Relaxed structures from a DFT study of atomic H adsorbed on Ru(0001) precovered with 3.9 CN per nm²

They can include metastable forms and reference structures, such as a clean host or a free molecule. Learned potentials proposed many of the starting structures, and made any amorphous part.

A slab (C4HN4Ru64), relaxed in rev-vdW-DF2 with the first 32 atoms held:
73
Lattice="10.8425 0 0 -5.4212 9.3898 0 0 0 22.5" pbc="T T F"
Ru 0 1.565 6
Ru 2.711 1.565 6
Ru 5.421 1.565 6
Ru 8.132 1.565 6
Ru -1.355 3.912 6
Ru 1.355 3.912 6
Ru 4.066 3.912 6
Ru 6.777 3.912 6
Ru -2.711 6.26 6
Ru 0 6.26 6
Ru 2.711 6.26 6
Ru 5.421 6.26 6
Ru -4.066 8.607 6
Ru -1.355 8.607 6
Ru 1.355 8.607 6
Ru 4.066 8.607 6
Ru 1.355 0.783 8.138
Ru 4.066 0.783 8.138
Ru 6.777 0.783 8.138
Ru 9.487 0.783 8.138
Ru 0 3.13 8.138
Ru 2.711 3.13 8.138
Ru 5.421 3.13 8.138
Ru 8.132 3.13 8.138
Ru -1.355 5.477 8.138
Ru 1.355 5.477 8.138
Ru 4.066 5.477 8.138
Ru 6.777 5.477 8.138
Ru -2.711 7.825 8.138
Ru 0 7.825 8.138
Ru 2.711 7.825 8.138
Ru 5.421 7.825 8.138
Ru 0.004 1.569 10.248
Ru 2.714 6.259 10.242
Ru 2.719 1.571 10.281
Ru 5.421 1.565 10.26
Ru 8.141 1.557 10.272
Ru -1.348 3.918 10.278
Ru 1.359 3.91 10.268
Ru 4.076 3.904 10.268
Ru 6.781 3.915 10.251
Ru -2.709 6.261 10.267
Ru 0.01 6.254 10.266
Ru 5.427 6.269 10.278
Ru -4.058 8.602 10.266
Ru -1.351 8.611 10.251
Ru 1.367 8.616 10.285
Ru 4.066 8.607 10.283
Ru 1.343 0.761 12.336
Ru 6.799 0.778 12.331
Ru 2.744 3.122 12.324
Ru 5.431 3.087 12.347
Ru 8.118 3.122 12.34
Ru 1.344 5.434 12.344
Ru -1.32 5.467 12.316
Ru 4.066 5.456 12.331
Ru -0.018 7.801 12.338
Ru 5.468 7.807 12.324
Ru 4.066 0.804 12.373
Ru 9.504 0.752 12.386
Ru -0.003 3.159 12.371
Ru 6.772 5.506 12.372
Ru -2.716 7.784 12.351
Ru 2.705 7.826 12.421
H 2.691 9.355 13.442
C 0.041 1.829 13.824
C 6.771 4.166 13.819
C 2.716 6.408 13.8
C -1.361 8.839 13.808
N 0.054 0.665 14.244
N 6.737 3.007 14.249
N 2.684 5.249 14.232
N -1.379 7.673 14.228

A slab (C4HN4Ru64), relaxed in rev-vdW-DF2 with the first 32 atoms held:
73
Lattice="10.8425 0 0 -5.4212 9.3898 0 0 0 22.5" pbc="T T F"
Ru 0 1.565 6
Ru 2.711 1.565 6
Ru 5.421 1.565 6
Ru 8.132 1.565 6
Ru -1.355 3.912 6
Ru 1.355 3.912 6
Ru 4.066 3.912 6
Ru 6.777 3.912 6
Ru -2.711 6.26 6
Ru 0 6.26 6
Ru 2.711 6.26 6
Ru 5.421 6.26 6
Ru -4.066 8.607 6
Ru -1.355 8.607 6
Ru 1.355 8.607 6
Ru 4.066 8.607 6
Ru 1.355 0.783 8.138
Ru 4.066 0.783 8.138
Ru 6.777 0.783 8.138
Ru 9.487 0.783 8.138
Ru 0 3.13 8.138
Ru 2.711 3.13 8.138
Ru 5.421 3.13 8.138
Ru 8.132 3.13 8.138
Ru -1.355 5.477 8.138
Ru 1.355 5.477 8.138
Ru 4.066 5.477 8.138
Ru 6.777 5.477 8.138
Ru -2.711 7.825 8.138
Ru 0 7.825 8.138
Ru 2.711 7.825 8.138
Ru 5.421 7.825 8.138
Ru 6.787 3.909 10.241
Ru 4.073 8.611 10.249
Ru 0 1.562 10.268
Ru 2.723 1.558 10.251
Ru 5.431 1.558 10.271
Ru 8.139 1.566 10.281
Ru -1.347 3.895 10.284
Ru 1.366 3.911 10.263
Ru 4.065 3.914 10.278
Ru -2.709 6.255 10.267
Ru 0.015 6.256 10.251
Ru 2.717 6.254 10.276
Ru 5.43 6.262 10.274
Ru -4.059 8.599 10.287
Ru -1.343 8.603 10.271
Ru 1.355 8.611 10.274
Ru 1.366 0.802 12.34
Ru 6.735 0.754 12.328
Ru -0.006 3.115 12.331
Ru 2.676 3.136 12.344
Ru 5.416 3.135 12.329
Ru -1.36 5.506 12.334
Ru 4.048 5.469 12.33
Ru 6.766 5.497 12.332
Ru -2.73 7.799 12.317
Ru 2.716 7.815 12.337
Ru 5.427 7.805 12.347
Ru 4.108 0.77 12.374
Ru 9.488 0.8 12.409
Ru 8.145 3.127 12.425
Ru 1.376 5.462 12.369
Ru -0.013 7.85 12.354
H 9.463 2.358 13.463
C 2.946 1.441 13.817
C 6.912 3.841 13.8
C 0.206 6.145 13.806
C 4.077 8.789 13.806
N 5.927 4.442 14.243
N -0.798 6.731 14.234
N 4.075 7.636 14.25
N 1.959 2.044 14.254

A slab (C4HN4Ru64), relaxed in rev-vdW-DF2 with the first 32 atoms held:
73
Lattice="10.8425 0 0 -5.4212 9.3898 0 0 0 22.5" pbc="T T F"
Ru 0 1.565 6
Ru 2.711 1.565 6
Ru 5.421 1.565 6
Ru 8.132 1.565 6
Ru -1.355 3.912 6
Ru 1.355 3.912 6
Ru 4.066 3.912 6
Ru 6.777 3.912 6
Ru -2.711 6.26 6
Ru 0 6.26 6
Ru 2.711 6.26 6
Ru 5.421 6.26 6
Ru -4.066 8.607 6
Ru -1.355 8.607 6
Ru 1.355 8.607 6
Ru 4.066 8.607 6
Ru 1.355 0.783 8.138
Ru 4.066 0.783 8.138
Ru 6.777 0.783 8.138
Ru 9.487 0.783 8.138
Ru 0 3.13 8.138
Ru 2.711 3.13 8.138
Ru 5.421 3.13 8.138
Ru 8.132 3.13 8.138
Ru -1.355 5.477 8.138
Ru 1.355 5.477 8.138
Ru 4.066 5.477 8.138
Ru 6.777 5.477 8.138
Ru -2.711 7.825 8.138
Ru 0 7.825 8.138
Ru 2.711 7.825 8.138
Ru 5.421 7.825 8.138
Ru 5.428 1.572 10.245
Ru -2.707 6.262 10.245
Ru -0.002 1.562 10.259
Ru 2.71 1.551 10.287
Ru 8.144 1.571 10.286
Ru -1.347 3.908 10.264
Ru 1.352 3.906 10.251
Ru 4.074 3.907 10.26
Ru 6.782 3.915 10.268
Ru 0.008 6.268 10.281
Ru 2.709 6.255 10.267
Ru 5.422 6.25 10.283
Ru -4.056 8.604 10.27
Ru -1.353 8.611 10.282
Ru 1.362 8.604 10.263
Ru 4.065 8.601 10.25
Ru 1.367 0.767 12.329
Ru 6.762 0.766 12.336
Ru 8.164 3.127 12.323
Ru 2.718 3.156 12.338
Ru 6.769 5.441 12.349
Ru -1.357 5.462 12.336
Ru 4.09 5.455 12.316
Ru 0.044 7.808 12.323
Ru 5.415 7.841 12.343
Ru 4.085 0.764 12.392
Ru 9.524 0.789 12.352
Ru -0.023 3.111 12.365
Ru 5.422 3.169 12.363
Ru 1.38 5.495 12.354
Ru -2.709 7.838 12.411
Ru 2.677 7.805 12.364
H 2.711 0.002 13.438
C 5.469 1.85 13.824
C 1.139 3.787 13.809
C -2.708 6.434 13.801
C 3.826 8.473 13.819
N 2.138 4.381 14.236
N -2.727 5.278 14.243
N 5.492 0.691 14.255
N 4.816 9.069 14.257
